Relaxed surfaces of Zr5N4Hg2 (P-3m1)

Miller indices refer to the conventional cell with roughly a = 3.3 Å, c = 17.6 Å. A slab's termination, or an adsorbate's site, needn't be the most stable one. Unless it was free, the lattice is the bulk crystal's, which may come from another functional.

A (01-13) slab (10 Hg, 20 N and 25 Zr atoms), relaxed in r2SCAN with the first 21 atoms held:
55
Lattice="3.2736 0 0 -1.6368 19.4852 0 0 0 27.4868" pbc="T T F"
N 1.637 1.59 11.472
Zr 0 3.211 11.736
N 1.637 4.791 12.02
Hg 1.637 8.862 12.145
Zr 0 6.306 12.335
Zr 0 14.417 12.601
Hg 1.637 11.861 12.791
N 1.637 15.932 12.917
Zr 0 17.512 13.2
N 1.637 19.133 13.464
Zr 1.637 1.237 13.743
N 0 2.827 14.022
Zr 1.637 4.448 14.286
N 0 6.028 14.57
Hg 0 10.099 14.696
Zr 1.637 7.543 14.885
Zr 1.637 15.654 15.152
Hg 0 13.098 15.342
N 0 17.169 15.467
Zr 1.637 18.749 15.751
N 1.637 0.885 16.015
Hg 1.637 9.598 7.588
Zr -0.001 12.135 7.608
N 1.637 13.586 7.727
Zr 0 15.105 8.231
N 1.637 16.74 8.397
Zr 0 18.29 8.784
N 0 0.354 8.864
Zr 1.637 1.903 9.322
Hg -0.001 7.487 9.326
N 0 3.541 9.406
Zr 1.637 4.963 9.785
Zr 1.636 13.163 10.048
Hg 0 10.554 10.228
N 0 14.725 10.376
Zr 1.637 16.282 10.687
N 0 17.899 10.911
Zr 0 0.019 11.208
Zr 0 2.456 16.279
N 1.637 4.061 16.576
Zr 0 5.678 16.8
N 1.637 7.235 17.111
Hg 1.636 11.406 17.258
Zr 0.001 8.797 17.439
Zr 0 16.997 17.702
N 1.637 18.419 18.081
Zr 1.637 0.572 18.165
Hg 1.638 14.473 18.16
N 0 2.121 18.623
Zr 1.637 3.67 18.702
N 0 5.22 19.09
Zr 1.637 6.855 19.256
N 0 8.374 19.76
Zr 1.638 9.825 19.878
Hg 0 12.362 19.899

A (0001) slab (2 Hg, 4 N and 5 Zr atoms), relaxed in r2SCAN:
11
Lattice="3.2736 0 0 -1.6368 2.835 0 0 0 30.1152" pbc="T T F"
Hg 0 1.89 7.512
Zr 1.637 0.945 9.876
N 0 0 11.102
Zr 0 1.89 12.404
N 1.637 0.945 13.764
Zr 0 0 15.058
N 0 1.89 16.351
Zr 1.637 0.945 17.712
N 0 0 19.014
Zr 0 1.89 20.239
Hg 1.637 0.945 22.603

A (01-12) slab (8 Hg, 16 N and 20 Zr atoms), relaxed in r2SCAN with the first 18 atoms held:
44
Lattice="3.2736 0 0 0 18.4251 0 0 0 25.2932" pbc="T T F"
N 0 2.408 10.694
Hg 1.637 11.525 10.725
Zr 0 14.083 10.891
Zr 1.637 3.977 11.18
N 1.637 15.54 11.413
N 0 5.503 11.679
Zr 0 17.065 11.913
Zr 1.637 6.96 12.201
N 1.637 0.209 12.398
Hg 0 9.517 12.367
Zr 0 1.745 12.895
N 1.637 3.281 13.391
Hg 0 12.397 13.422
Zr 1.637 14.955 13.588
Zr 0 4.849 13.877
N 0 16.412 14.11
N 1.637 6.375 14.377
Zr 1.637 17.938 14.61
Zr 0 0.167 7.706
N 1.637 1.609 7.944
Hg 0 10.779 7.991
Zr 1.637 13.296 8.302
Zr 0 3.051 8.625
N 0 14.667 8.616
N 1.637 4.659 8.92
Zr 1.637 16.154 9.226
Zr 0 5.991 9.502
Hg 1.637 8.551 9.459
N 0 17.76 9.721
Zr 1.637 0.85 10.199
Zr 0 7.894 14.91
N 0 1.139 15.128
Hg 1.637 10.482 15.058
Zr 1.637 2.715 15.76
N 0 4.205 16.049
Hg 1.637 13.345 16.336
Zr 0 15.878 16.258
Zr 1.637 5.779 16.475
N 1.637 17.206 16.835
Zr 0 0.449 17.19
N 0 7.214 17.175
N 1.637 1.672 17.532
Zr 1.637 8.615 17.459
Hg 0 11.116 17.811
